Relaxed point defects in NaLi2Ga4SbTe6 (P1)

Each is one defect in a periodic cell, named by the atoms that it adds and removes. Nearby atoms may have rearranged, and its site needn't be the most stable one. Unless it was free, the lattice is the bulk crystal's, which may come from another functional.

Ga in place of one Te atom (Ga17Li8Na4Sb4Te23, charge -1), relaxed in r2SCAN:
56
Lattice="0.031 9.0148 -7.3416 -8.9588 7.537 0.0307 3.9762 4.712 14.8064" pbc="T T T"
Ga -6.4 13.206 -6.271
Ga -3.756 9.653 -5.218
Te -4.995 14.622 -4.543
Li -1.338 6.277 -4.165
Te -2.426 11.114 -3.442
Ga 0.054 10.227 -3.174
Te -0.022 7.751 -2.272
Li -6.409 14.346 -2.153
Li -5.24 7.06 -2.045
Te -6.483 11.72 -1.328
Na -3.458 11.601 -0.456
Te -3.607 8.451 -0.211
Te -4.779 15.384 -0.181
Ga -8.866 7.66 0.115
Ga -1.079 7.663 0.183
Ga -2.122 14.962 0.352
Ga -0.298 11.455 0.684
Te -1.078 5.109 0.878
Ga -7.6 11.681 1.081
Sb -7.534 9.104 1.897
Sb 0.298 9.091 1.942
Ga -1.874 12.993 1.893
Ga -4.971 8.142 2.026
Ga -6.179 15.512 2.028
Te 0.927 13.327 2.664
Te -6.259 13.028 2.928
Li -2.406 4.799 3.233
Li -3.73 12.24 3.551
Te -4.978 17.274 3.635
Te -3.692 9.539 3.864
Ga -1.192 8.753 4.221
Ga -2.507 16.567 4.249
Te -1.2 6.321 5.188
Te -2.573 14.103 5.209
Li 1.331 5.348 5.29
Li 0.002 13.133 5.284
Te 1.29 2.692 5.906
Te -0.222 10.504 6.01
Na 2.652 9.775 6.293
Na -4.907 9.266 6.606
Te 2.731 6.915 7.134
Te 1.515 14.377 7.282
Ga -3.669 13.977 7.609
Te -3.695 11.432 8.306
Te -4.86 18.88 8.41
Ga -1.256 10.454 8.473
Sb -1.149 7.914 9.294
Ga 1.342 6.869 9.384
Sb -2.319 15.365 9.435
Te 0.062 11.841 10.319
Li -5.365 10.997 10.459
Te 2.744 8.281 11.146
Ga -3.78 14.95 11.697
Te -3.938 12.432 12.443
Te -1.457 9.109 13.436
Na 1.337 8.188 13.762

Ga in place of one Te atom (Ga17Li8Na4Sb4Te23, charge -3), relaxed in r2SCAN:
56
Lattice="0.031 9.0148 -7.3416 -8.9588 7.537 0.0307 3.9762 4.712 14.8064" pbc="T T T"
Ga -6.36 13.156 -6.209
Ga -3.733 9.57 -5.194
Te -5.068 14.583 -4.431
Li -1.193 6.302 -4.049
Te -2.422 11.083 -3.475
Ga 0.078 10.28 -3.069
Ga -7.706 10.276 -3.039
Te 0.073 7.826 -2.112
Li -6.217 14.548 -1.897
Te -6.603 11.841 -1.245
Na -2.563 3.463 -0.965
Na -3.793 10.885 -0.763
Te -4.449 16.291 -0.587
Te -3.826 7.952 -0.373
Ga -1.258 7.788 0.226
Ga -8.842 7.668 0.308
Te -1.143 5.183 0.956
Te -2.458 12.935 0.964
Ga -0.135 11.711 1.143
Ga -7.689 11.682 1.219
Ga -6.57 16.008 1.429
Sb -7.447 9.11 2.041
Ga -4.672 8.177 2.19
Sb -0.553 9.324 2.267
Te -6.335 13.318 2.705
Te 1.336 13.158 2.911
Ga -3.215 9.991 3.167
Li -3.831 12.557 3.239
Li -2.471 4.807 3.315
Te -4.945 17.126 3.601
Ga -2.574 16.365 4.294
Ga -2.157 8.599 4.87
Te -0.913 6.254 5.093
Li 1.625 5.416 5.173
Te -2.51 13.892 5.239
Li 0.047 12.881 5.385
Na -4.776 10.157 5.759
Te 1.126 2.825 6.117
Te -0.217 10.265 6.137
Na 2.703 9.646 6.235
Te -6.105 14.339 7.265
Te 1.528 14.313 7.31
Ga -2.162 6.314 7.385
Ga -3.559 13.773 7.685
Te -3.596 11.245 8.394
Te -4.846 18.816 8.41
Ga -1.111 10.303 8.557
Sb -1.04 7.718 9.398
Ga 1.452 6.68 9.486
Sb -2.287 15.282 9.469
Te 0.144 11.75 10.392
Li -5.056 10.83 10.662
Te 2.777 8.253 11.182
Li -1.418 11.457 12.612
Te -3.915 12.498 12.606
Te -1.441 8.901 13.459

Ga in place of one Te atom (Ga17Li8Na4Sb4Te23, charge +2, atomic moments summing to 0.5 μB), relaxed in r2SCAN:
56
Lattice="0.031 9.0148 -7.3416 -8.9588 7.537 0.0307 3.9762 4.712 14.8064" pbc="T T T"
Te -4.994 14.594 -4.593
Li -1.323 6.288 -4.16
Te -2.52 11.071 -3.497
Ga -0.08 10.204 -3.147
Li -6.455 14.302 -2.294
Te -0.028 7.753 -2.227
Li -5.193 7.017 -2.053
Te -6.51 11.728 -1.369
Na -3.53 11.565 -0.581
Te -3.663 8.491 -0.216
Te -4.841 15.271 -0.095
Ga -1.196 7.626 0.146
Ga -8.831 7.655 0.162
Te -1.172 5.102 0.887
Ga -7.702 11.662 1.002
Ga -0.074 11.387 1.165
Ga -5.018 8.115 2.014
Sb -7.561 9.135 1.968
Ga -1.492 13.454 1.952
Sb 0.172 8.904 2.068
Ga -6.205 15.52 2.161
Te 1.193 13.398 2.701
Te -6.449 13.026 2.934
Li -2.468 4.747 3.245
Li -4.004 12.18 3.634
Te -4.912 17.286 3.61
Te -3.75 9.506 3.894
Ga -2.47 16.561 4.247
Ga -1.283 8.753 4.376
Te -2.433 14.014 4.927
Te -1.283 6.268 5.296
Li 0.14 13.115 5.293
Li 1.295 5.358 5.378
Te -0.14 10.477 5.998
Te 0.861 2.765 6.112
Na 2.762 9.852 6.285
Na -5.254 9.208 6.538
Te -6.121 14.48 7.013
Te 1.574 14.363 7.248
Ga -3.615 13.835 7.502
Ga -2.335 6.506 7.679
Te -3.705 11.307 8.156
Ga -1.218 10.524 8.405
Te -4.832 18.887 8.445
Ga -2.43 17.876 8.498
Ga 1.551 6.952 9.275
Sb -2.288 15.295 9.312
Sb -0.993 7.996 9.366
Ga 0.228 14.32 9.493
Te 0.06 11.817 10.295
Li -5.099 11.026 10.517
Te 2.831 8.287 11.111
Ga -3.707 14.901 11.63
Te -3.842 12.44 12.508
Te -1.432 9.062 13.416
Na 1.367 8.149 13.696

Ga in place of one Te atom (Ga17Li8Na4Sb4Te23, charge -2, atomic moments summing to 0.5 μB), loosely relaxed in r2SCAN:
56
Lattice="0.031 9.0148 -7.3416 -8.9588 7.537 0.0307 3.9762 4.712 14.8064" pbc="T T T"
Ga -6.385 13.147 -6.209
Te -5.048 14.55 -4.446
Li -1.281 6.284 -4.056
Te -2.456 11.108 -3.519
Ga 0.028 10.296 -3.106
Te 0 7.832 -2.173
Li -6.36 14.459 -2.036
Te -6.623 11.827 -1.292
Na -2.585 3.514 -0.956
Na -3.801 10.926 -0.817
Te -3.783 8.024 -0.259
Te -4.82 15.948 -0.309
Ga -1.205 7.78 0.208
Ga -8.857 7.702 0.268
Te -2.362 12.862 0.943
Te -1.121 5.21 0.972
Ga 0.007 11.745 1.107
Ga -7.687 11.686 1.157
Ga -6.429 15.829 1.87
Sb -7.47 9.128 2.018
Sb -0.157 9.279 2.143
Ga -4.758 8.163 2.284
Te -6.327 13.253 2.787
Te 1.377 13.184 2.909
Ga -3.313 10.045 3.125
Li -3.756 12.621 3.202
Li -2.469 4.826 3.301
Te -4.957 17.185 3.73
Ga -2.529 16.382 4.3
Ga -1.748 8.899 4.642
Te -1.098 6.362 5.131
Li 1.435 5.425 5.218
Te -2.495 13.915 5.224
Li 0.075 12.953 5.365
Na -4.791 9.697 5.777
Te 1.151 2.829 6.048
Te -0.019 10.364 6.166
Na 2.835 9.632 6.423
Te -6.149 14.302 7.237
Te 1.521 14.359 7.284
Ga -2.321 6.307 7.445
Ga -3.6 13.745 7.646
Te -3.614 11.182 8.252
Ga -1.125 10.321 8.522
Te -4.833 18.889 8.494
Sb -1.083 7.738 9.366
Sb -2.332 15.263 9.438
Ga 1.426 6.694 9.464
Ga 0.214 14.294 9.569
Te 0.091 11.772 10.375
Li -5.007 10.877 10.585
Te 2.739 8.249 11.172
Ga -3.77 14.961 11.738
Te -3.894 12.481 12.586
Li -1.356 11.537 12.682
Te -1.468 8.953 13.462

Ga in place of one Na atom (Ga17Li8Na3Sb4Te24, charge +2), relaxed in r2SCAN:
56
Lattice="0.031 9.0148 -7.3416 -8.9588 7.537 0.0307 3.9762 4.712 14.8064" pbc="T T T"
Te -5.084 14.528 -4.446
Li -1.407 6.293 -4.139
Te -2.388 11.079 -3.602
Ga 0.057 10.192 -3.162
Te -0.076 7.777 -2.197
Li -6.453 14.502 -2.074
Li -5.169 6.936 -2.011
Te -6.634 11.881 -1.366
Na -2.558 3.537 -1.004
Na -3.821 11.089 -1.011
Te -4.906 15.983 -0.17
Te -3.691 8.293 -0.065
Ga -8.858 7.666 0.143
Ga -1.137 7.712 0.224
Te -2.219 12.758 0.861
Te -1.113 5.207 1.002
Ga -7.647 11.766 1.059
Ga 0.207 11.808 1.197
Sb -7.553 9.173 1.937
Sb 0.123 9.236 2.006
Ga -5.124 8.014 2.112
Ga -6.3 15.814 2.181
Te -6.227 13.241 2.754
Te 1.459 13.256 2.967
Li -3.671 12.385 3.193
Li -2.521 4.777 3.262
Te -3.819 9.626 3.947
Te -4.943 17.285 3.86
Ga -1.239 8.851 4.355
Ga -2.507 16.438 4.355
Te -1.253 6.36 5.145
Te -2.533 13.943 5.136
Li 1.392 5.44 5.16
Li 0.038 13.093 5.32
Te 1.39 2.76 6.054
Te -0.139 10.476 6.066
Ga -4.994 9.51 6.361
Na 2.696 9.697 6.506
Te -6.229 14.335 7.166
Te 1.558 14.382 7.19
Ga -3.681 13.826 7.507
Ga -2.269 6.313 7.573
Te -3.741 11.127 8.144
Ga -1.205 10.237 8.446
Ga -2.479 17.83 8.543
Te -4.856 18.922 8.494
Sb -1.053 7.738 9.418
Sb -2.329 15.238 9.373
Ga 1.495 6.739 9.455
Ga 0.241 14.277 9.451
Te -0.054 11.771 10.263
Li -4.966 10.944 10.624
Te 2.774 8.289 11.133
Ga -3.762 14.966 11.678
Te -3.759 12.505 12.555
Te -1.442 9.01 13.476

Ga in place of one Li atom (Ga17Li7Na4Sb4Te24, charge +2), relaxed in r2SCAN:
56
Lattice="0.031 9.0148 -7.3416 -8.9588 7.537 0.0307 3.9762 4.712 14.8064" pbc="T T T"
Ga -6.395 13.183 -6.278
Te -5.03 14.646 -4.501
Li -1.256 6.222 -4.115
Te -2.471 11.105 -3.678
Ga -0.069 10.265 -3.09
Te -0.03 7.808 -2.209
Li -6.423 14.453 -2.142
Te -6.612 11.841 -1.412
Na -3.803 11.012 -1.031
Na -2.443 3.608 -0.892
Te -3.643 8.178 -0.22
Te -4.956 15.785 -0.192
Ga -8.874 7.665 0.157
Ga -1.082 7.708 0.205
Ga -7.584 11.626 1.007
Te -2.356 12.75 0.978
Te -0.964 5.241 1.113
Ga 0.134 11.72 1.192
Ga -5.058 8.136 1.975
Sb -7.573 9.127 1.984
Sb 0.191 9.164 2.029
Ga -6.204 15.746 2.1
Te -6.238 13.132 2.882
Te 1.412 13.21 2.92
Ga -3.715 12.408 3.208
Li -2.522 4.8 3.273
Te -3.73 9.786 3.798
Te -4.939 17.228 3.838
Ga -2.494 16.434 4.266
Ga -1.214 8.936 4.351
Te -2.55 13.885 5.122
Te -1.379 6.452 5.166
Li 1.216 5.503 5.266
Li 0.085 13.049 5.292
Te 0.913 2.923 6.028
Te -0.105 10.488 6.114
Na -5.211 9.68 6.46
Na 2.719 9.667 6.499
Te -6.224 14.315 7.174
Te 1.548 14.408 7.166
Ga -2.429 6.389 7.6
Ga -3.695 13.776 7.63
Te -3.621 11.272 8.38
Ga -1.177 10.353 8.528
Te -4.823 18.903 8.464
Ga 1.461 6.706 9.445
Sb -1.058 7.769 9.373
Ga 0.214 14.263 9.423
Sb -2.318 15.295 9.352
Te 0.152 11.772 10.293
Li -4.995 10.938 10.688
Te 2.757 8.211 11.164
Ga -3.758 14.898 11.65
Te -3.747 12.455 12.585
Li -1.193 11.515 12.688
Te -1.367 8.882 13.449

Te in place of one Sb atom (Ga32Li16Na8Sb7Te49, charge +1), relaxed in r2SCAN:
112
Lattice="-15.4573 -0.0652 -0.0156 -5.2064 2.8576 -14.768 -5.2684 -15.1719 -0.0848" pbc="T T T"
Ga -25.844 -12.301 -14.761
Ga -18.052 -12.215 -14.698
Ga -19.308 -4.629 -14.661
Ga -11.58 -4.576 -14.653
Te -19.315 -7.145 -13.884
Te -11.607 -7.118 -13.885
Ga -16.9 -8.135 -13.78
Ga -9.17 -8 -13.82
Ga -18.119 -0.61 -13.752
Te -20.542 0.412 -13.802
Te -12.821 0.441 -13.837
Ga -10.402 -0.556 -13.735
Te -24.52 -10.75 -12.907
Sb -16.803 -10.701 -12.9
Ga -21.851 -11.843 -12.843
Ga -14.282 -11.775 -12.839
Ga -15.477 -4.185 -12.808
Ga -7.76 -4.143 -12.81
Sb -18.021 -3.163 -12.848
Sb -10.299 -3.121 -12.836
Te -15.568 -6.703 -12
Te -7.83 -6.682 -11.984
Te -16.811 0.852 -11.954
Te -9.077 0.89 -11.953
Li -20.695 -7.511 -11.6
Li -12.986 -7.457 -11.586
Li -14.215 0.078 -11.552
Li -6.51 0.095 -11.523
Te -12.968 -10.185 -11.166
Te -20.689 -10.234 -11.136
Te -14.194 -2.64 -11.101
Te -6.462 -2.625 -11.089
Ga -18.227 -11.088 -10.606
Ga -19.473 -3.514 -10.566
Ga -11.751 -3.468 -10.56
Ga -10.607 -11.054 -10.49
Te -19.474 -5.981 -9.675
Te -11.751 -5.935 -9.67
Li -16.901 -6.87 -9.594
Li -9.183 -6.826 -9.585
Li -10.414 0.728 -9.552
Te -12.985 1.62 -9.636
Te -5.252 1.636 -9.623
Li -18.133 0.69 -9.545
Te -17.149 -9.476 -8.831
Te -9.396 -9.439 -8.827
Te -18.373 -1.909 -8.79
Te -10.644 -1.873 -8.785
Na -14.297 -10.246 -8.473
Na -22 -10.289 -8.441
Na -15.52 -2.677 -8.425
Na -7.799 -2.647 -8.414
Te -21.909 -13.173 -7.73
Te -14.185 -13.131 -7.734
Te -15.413 -5.564 -7.677
Te -7.681 -5.535 -7.673
Ga -19.34 -13.657 -7.306
Ga -11.622 -13.617 -7.277
Ga -12.843 -6.042 -7.257
Ga -5.107 -6.005 -7.244
Te -20.568 -8.592 -6.496
Te -12.842 -8.57 -6.512
Te -6.342 -0.967 -6.453
Ga -18.156 -9.587 -6.383
Ga -10.437 -9.566 -6.368
Te -14.073 -1 -6.449
Ga -11.66 -1.999 -6.347
Ga -3.928 -1.965 -6.331
Ga -15.505 -13.206 -5.47
Ga -7.783 -13.179 -5.461
Sb -18.038 -12.164 -5.529
Sb -10.31 -12.133 -5.507
Sb -19.273 -4.593 -5.468
Sb -11.551 -4.563 -5.466
Ga -16.741 -5.631 -5.419
Ga -9.014 -5.594 -5.415
Te -16.811 -8.153 -4.618
Te -9.087 -8.118 -4.62
Te -10.318 -0.55 -4.584
Te -2.595 -0.516 -4.562
Li -14.229 -8.933 -4.22
Li -6.508 -8.897 -4.202
Li -15.471 -1.367 -4.169
Li -7.738 -1.334 -4.169
Te -14.216 -11.655 -3.776
Te -6.492 -11.621 -3.767
Te -15.45 -4.086 -3.713
Te -7.713 -4.052 -3.713
Ga -19.513 -12.514 -3.269
Ga -11.778 -12.484 -3.234
Ga -13.012 -4.926 -3.197
Ga -5.272 -4.884 -3.182
Te -13.007 -7.389 -2.299
Te -5.273 -7.355 -2.289
Te -14.211 0.185 -2.26
Te -6.502 0.216 -2.26
Li -18.161 -8.325 -2.225
Li -10.437 -8.285 -2.224
Li -11.648 -0.735 -2.188
Li -3.931 -0.683 -2.161
Te -18.372 -10.945 -1.464
Te -10.683 -10.885 -1.45
Te -11.906 -3.328 -1.411
Te -4.169 -3.289 -1.395
Na -15.512 -11.676 -1.103
Na -7.835 -11.633 -1.116
Na -16.775 -4.128 -1.037
Na -9.052 -4.095 -1.048
Te -15.432 -14.569 -0.371
Te -7.721 -14.505 -0.328
Te -16.677 -7.018 -0.308
Te -8.948 -6.985 -0.302
